Relaxed structures from a DFT study of Zr-Al divacancy in Zr3Al (Pm-3m)

They can include metastable forms and reference structures, such as a clean host or a free molecule. Learned potentials proposed many of the starting structures, and made any amorphous part.

A periodic cell (Al26Zr80), relaxed in r2SCAN:
106
Lattice="13.1323 0 0 0 13.1323 0 0 0 13.1323" pbc="T T T"
Zr 2.198 6.555 0.011
Al 8.764 13.121 0.01
Zr 0.019 2.188 2.198
Zr 4.376 2.188 2.198
Zr 8.764 2.184 2.184
Zr 2.197 4.328 2.164
Zr 6.564 4.373 2.179
Zr 10.964 4.373 2.179
Zr 0.023 6.555 2.171
Zr 4.372 6.555 2.171
Zr 8.764 6.555 2.187
Zr 6.564 8.738 2.179
Zr 10.964 8.737 2.179
Zr 2.198 8.783 2.164
Zr 0.018 10.922 2.199
Zr 4.377 10.922 2.198
Zr 8.764 10.926 2.184
Zr 6.591 13.122 2.198
Zr 10.937 13.122 2.198
Zr 2.197 13.12 2.292
Zr 2.198 2.17 4.381
Zr 6.574 2.184 4.368
Zr 10.954 2.184 4.369
Al 0.017 4.356 4.367
Al 4.378 4.356 4.367
Al 8.764 4.37 4.373
Zr 2.197 6.555 4.361
Zr 6.564 6.555 4.379
Zr 10.964 6.555 4.379
Al 8.764 8.74 4.373
Al 0.017 8.754 4.367
Al 4.378 8.755 4.367
Zr 2.198 10.94 4.381
Zr 6.574 10.926 4.368
Zr 10.953 10.926 4.368
Al 4.403 13.121 4.352
Al 8.764 13.121 4.358
Al 13.124 13.121 4.352
Zr 2.198 13.122 6.516
Zr 6.588 13.121 6.55
Zr 10.94 13.121 6.55
Zr 0.011 2.153 6.571
Zr 4.385 2.153 6.571
Zr 8.764 2.187 6.567
Zr 2.198 4.351 6.57
Zr 6.566 4.365 6.574
Zr 10.961 4.365 6.574
Zr 0.021 6.555 6.57
Zr 4.374 6.555 6.57
Zr 8.764 6.555 6.579
Zr 6.566 8.745 6.574
Zr 10.961 8.745 6.575
Zr 2.198 8.759 6.57
Zr 8.764 10.924 6.567
Zr 0.011 10.958 6.571
Zr 4.385 10.958 6.571
Zr 2.198 2.175 8.769
Zr 6.553 2.158 8.764
Zr 10.974 2.158 8.764
Al 0.02 4.345 8.774
Al 4.375 4.345 8.774
Al 8.764 4.355 8.765
Zr 2.198 6.555 8.765
Zr 6.562 6.555 8.764
Zr 10.966 6.555 8.765
Al 0.02 8.765 8.774
Al 4.375 8.765 8.774
Al 8.764 8.756 8.765
Zr 2.198 10.935 8.769
Zr 6.553 10.952 8.764
Zr 10.974 10.952 8.764
Al 0.023 13.121 8.774
Al 4.372 13.122 8.775
Al 8.764 13.121 8.751
Al 2.198 13.122 10.816
Zr 0.064 2.141 10.938
Zr 4.331 2.141 10.938
Zr 8.764 2.173 10.936
Zr 6.56 4.342 10.947
Zr 10.967 4.342 10.948
Zr 8.764 6.555 10.937
Zr 6.56 8.768 10.948
Zr 10.967 8.769 10.948
Zr 8.764 10.937 10.936
Zr 0.064 10.971 10.939
Zr 4.331 10.969 10.938
Zr 6.636 13.122 10.922
Zr 10.891 13.121 10.921
Zr 2.198 4.362 10.964
Zr 0.007 6.555 10.962
Zr 4.389 6.555 10.962
Zr 2.197 8.749 10.964
Zr 2.197 2.067 13.075
Zr 6.613 2.201 13.13
Zr 10.915 2.201 13.13
Al 0.022 4.302 13.125
Al 4.373 4.303 13.125
Al 8.764 4.362 13.127
Zr 6.568 6.555 13.124
Zr 10.96 6.555 13.124
Al 8.764 8.749 13.127
Al 0.022 8.808 13.125
Al 4.373 8.808 13.125
Zr 6.613 10.91 13.129
Zr 10.915 10.91 13.13
Zr 2.198 11.045 13.075

A periodic cell (Al26Zr80), relaxed in r2SCAN:
106
Lattice="13.1323 0 0 0 13.1323 0 0 0 13.1323" pbc="T T T"
Al 8.786 0.003 0.022
Zr 6.604 2.176 -0.001
Al 4.4 4.397 0.002
Al 8.758 4.387 0.008
Zr 2.168 6.575 0.002
Zr 6.585 6.588 0.003
Zr 10.951 6.561 0.004
Al 4.38 8.758 0.002
Al 8.782 8.771 0.006
Zr 2.196 10.933 0.011
Zr 6.583 10.93 0.011
Zr 10.967 10.993 0.016
Al 4.335 13.109 0.015
Zr 0.312 0.526 0.06
Zr 10.913 2.208 0.056
Zr 4.355 2.175 2.114
Zr 2.163 4.237 2.09
Zr 11.08 0.088 2.2
Zr 8.74 2.183 2.202
Zr 6.552 4.381 2.176
Zr 10.952 4.365 2.199
Zr 4.349 6.544 2.163
Zr 0.024 6.582 2.179
Zr 8.77 6.569 2.187
Zr 2.19 8.76 2.182
Zr 6.569 8.757 2.184
Zr 10.961 8.755 2.191
Zr 0.024 10.938 2.158
Zr 4.368 10.955 2.183
Zr 8.793 10.959 2.193
Zr 6.545 13.128 2.19
Zr 2.17 0.068 2.28
Al 13.095 2.278 2.356
Zr 6.55 2.183 4.348
Al 4.345 4.356 4.324
Zr 2.162 6.531 4.322
Al 4.341 0.009 4.368
Al 8.795 0.007 4.369
Zr 2.204 2.22 4.388
Zr 10.893 2.23 4.378
Al 0.007 4.345 4.354
Al 8.752 4.379 4.368
Zr 6.556 6.559 4.369
Zr 10.979 6.554 4.361
Al 4.37 8.746 4.362
Al 0.01 8.785 4.373
Al 8.766 8.757 4.371
Zr 2.235 10.918 4.371
Zr 10.915 10.911 4.374
Zr 6.567 10.954 4.366
Zr 2.178 4.393 6.541
Zr 10.957 4.375 6.538
Zr 6.554 0.006 6.557
Zr 10.903 0.005 6.594
Zr 0.002 2.219 6.629
Zr 4.38 2.198 6.553
Zr 8.735 2.189 6.556
Zr 6.555 4.376 6.559
Zr 0.007 6.581 6.566
Zr 4.37 6.556 6.552
Zr 8.758 6.562 6.556
Zr 2.189 8.738 6.556
Zr 6.563 8.751 6.556
Zr 10.952 8.76 6.558
Zr 0.004 10.92 6.576
Zr 4.388 10.939 6.558
Zr 8.749 10.951 6.561
Zr 2.235 13.124 6.598
Zr 2.208 2.201 8.719
Zr 10.938 2.199 8.733
Al 0.009 4.398 8.742
Zr 2.205 10.945 8.747
Al 0.005 13.123 8.707
Al 4.387 0.012 8.755
Al 8.755 0.008 8.756
Zr 6.553 2.198 8.786
Al 4.361 4.365 8.788
Al 8.754 4.379 8.751
Zr 2.2 6.555 8.784
Zr 6.557 6.555 8.752
Zr 10.942 6.574 8.753
Al 0.009 8.768 8.755
Al 4.38 8.75 8.756
Al 8.756 8.762 8.75
Zr 6.567 10.946 8.756
Zr 10.943 10.949 8.755
Zr 13.101 2.219 10.791
Zr 2.22 0.026 10.86
Zr 10.945 4.397 10.942
Zr 0.016 6.555 10.935
Zr 8.759 6.572 10.944
Zr 2.197 8.767 10.946
Zr 10.951 8.771 10.941
Zr 0.024 10.99 10.943
Zr 6.554 0.017 10.958
Zr 10.968 0.018 10.953
Zr 4.333 2.19 11.017
Zr 8.782 2.189 10.95
Zr 2.176 4.309 11.017
Zr 6.56 4.368 10.959
Zr 4.369 6.552 10.963
Zr 6.569 8.753 10.951
Zr 4.391 10.948 10.955
Zr 8.76 10.956 10.951
Al 13.11 4.293 13.127
Al 0 8.772 13.121

A periodic cell (Al26Zr80), relaxed in r2SCAN:
106
Lattice="13.1323 0 0 0 13.1323 0 0 0 13.1323" pbc="T T T"
Al 8.768 0.011 0.014
Zr 6.604 2.203 0.013
Al 4.389 4.412 0.013
Al 8.751 4.415 0.01
Zr 2.168 6.583 0.018
Zr 6.577 6.601 0.011
Zr 10.937 6.567 0.015
Al 4.376 8.766 0.008
Al 8.776 8.775 0.011
Zr 2.197 10.944 0.006
Zr 6.587 10.929 0.008
Zr 10.944 10.986 0.032
Al 4.366 13.118 0.015
Zr 0.404 1.125 0.404
Zr 4.324 2.195 2.105
Zr 2.054 4.18 2.057
Zr 6.542 0.019 2.182
Zr 10.981 0.083 2.176
Zr 8.745 2.212 2.203
Zr 11.037 4.306 2.163
Zr 6.554 4.404 2.181
Zr 4.319 6.544 2.172
Zr 0.014 6.583 2.171
Zr 8.793 6.563 2.203
Zr 6.568 8.742 2.197
Zr 2.183 8.792 2.187
Zr 10.954 8.773 2.2
Zr 0.003 10.944 2.201
Zr 4.391 10.951 2.187
Zr 8.773 10.969 2.202
Zr 2.264 13.095 2.268
Zr 2.101 2.195 4.327
Zr 6.543 2.211 4.349
Zr 11.023 2.204 4.335
Al 4.311 4.35 4.314
Zr 2.168 6.544 4.322
Al 4.369 0.024 4.373
Al 8.776 0.034 4.362
Al 0.01 4.412 4.392
Al 8.786 4.375 4.36
Zr 6.548 6.557 4.37
Zr 10.965 6.565 4.373
Al 0.004 8.766 4.38
Al 4.368 8.75 4.372
Al 8.763 8.765 4.379
Zr 2.184 10.951 4.395
Zr 6.568 10.958 4.378
Zr 10.964 10.97 4.372
Al 0.012 13.118 4.369
Zr 2.178 0.019 6.546
Zr 10.96 0.031 6.548
Zr 4.345 2.211 6.546
Zr 8.764 2.201 6.545
Zr 8.748 6.57 6.548
Zr 6.556 0.024 6.559
Zr 0.009 2.203 6.607
Zr 2.178 4.404 6.557
Zr 6.548 4.375 6.552
Zr 10.951 4.379 6.555
Zr 0.008 6.601 6.581
Zr 4.366 6.557 6.552
Zr 2.194 8.742 6.572
Zr 6.557 8.768 6.561
Zr 10.946 8.773 6.567
Zr 0.004 10.93 6.591
Zr 4.374 10.958 6.572
Zr 8.76 10.974 6.561
Zr 2.2 2.212 8.748
Al 8.739 4.393 8.742
Zr 10.934 6.591 8.743
Al 0.01 0.011 8.771
Al 4.359 0.034 8.78
Al 8.762 0.022 8.765
Zr 6.542 2.201 8.768
Zr 10.938 2.209 8.763
Al 0.007 4.416 8.754
Al 4.357 4.375 8.79
Zr 2.2 6.563 8.796
Zr 6.544 6.57 8.752
Al 0.007 8.775 8.779
Al 4.376 8.765 8.767
Al 8.748 8.778 8.752
Zr 2.198 10.969 8.777
Zr 6.558 10.974 8.763
Zr 10.945 10.97 8.769
Zr 13.094 2.25 10.83
Zr 8.76 2.208 10.943
Zr 10.909 4.454 10.913
Zr 0.011 6.567 10.941
Zr 8.739 6.591 10.938
Zr 6.564 8.773 10.949
Zr 10.941 8.777 10.945
Zr 0.029 10.985 10.947
Zr 8.766 10.97 10.948
Zr 6.544 0.03 10.964
Zr 10.98 0.022 10.983
Zr 2.173 0.083 10.984
Zr 4.331 2.204 11.027
Zr 2.16 4.306 11.041
Zr 6.552 4.379 10.955
Zr 4.37 6.564 10.969
Zr 2.196 8.772 10.958
Zr 4.369 10.97 10.968
Zr 10.828 2.248 13.099
Al 13.078 4.335 13.081
Al 13.125 8.794 13.129
